Relaxed point defects in Gd2Cr3O12 (Pba2)

Each is one defect in a periodic cell, named by the atoms that it adds and removes. Nearby atoms may have rearranged, and its site needn't be the most stable one. Unless it was free, the lattice is the bulk crystal's, which may come from another functional.

One interstitial Cu atom (Cr12CuGd8O48, net moment 1 μB), relaxed in r2SCAN with the lattice free:
69
Lattice="10.0014 -0.03 0.0419 9.9715 10.0123 0.056 20.0447 -0.0461 10.5033" pbc="T T T"
Cr 17.648 7.654 0.131
O 8.499 1.878 0.905
O 6.247 3.295 0.929
O 11.558 8.143 0.94
O 19.006 8.307 0.899
O 11.198 1.625 0.991
O 13.487 2.988 0.984
O 13.839 6.689 1.058
O 16.618 7.053 1.235
Gd 9.81 1.931 2.772
Gd 14.916 3.03 2.781
Gd 15.093 6.948 2.915
Gd 20.236 8.053 3.025
O 13.888 0.921 3.053
O 18.849 4.019 3.058
O 11.649 3.322 3.247
O 21.206 5.953 3.159
O 16.089 9.053 3.207
O 11.331 0.126 3.348
O 16.775 1.633 3.262
O 13.708 5.01 3.323
O 16.339 4.953 3.295
O 18.397 6.668 3.337
O 18.674 9.861 3.313
O 23.196 8.306 3.353
Cr 17.129 0.128 3.795
Cr 12.104 4.794 3.774
Cr 17.935 5.159 3.767
Cr 22.894 9.848 3.828
O 14.792 2.876 5.109
O 19.702 1.984 5.15
O 25.222 6.921 5.25
O 20.327 8.102 5.33
O 17.046 0.132 5.408
O 21.982 4.794 5.429
O 18.039 5.048 5.378
O 23.053 9.915 5.438
Cr 20.035 2.049 6.742
Cr 25.052 2.805 6.761
Cr 24.883 7.053 6.837
O 21.562 1.568 7.046
Cr 29.921 7.869 6.978
O 26.56 3.306 7.1
O 23.323 6.673 7.116
O 28.286 8.185 7.19
O 24.909 1.224 7.307
O 19.892 3.631 7.267
O 25.062 8.653 7.292
O 30.098 6.215 7.427
O 23.946 3.741 7.503
O 18.978 1.112 7.55
Gd 16.959 -0.004 7.718
Gd 28.05 5.11 7.745
O 25.908 6.114 7.674
Gd 21.901 4.84 7.761
Gd 32.996 9.81 7.8
O 30.86 8.79 8.123
O 26.72 1.461 9.497
O 21.713 3.387 9.527
O 28.119 3.717 9.539
O 23.05 1.089 9.574
O 28.186 6.438 9.611
O 33.48 8.358 9.561
O 32.062 6.108 9.686
O 36.958 8.756 9.75
Cu 30.307 8.569 9.925
Cr 22.394 2.272 10.502
Cr 27.424 2.565 10.466
Cr 32.771 7.291 10.561
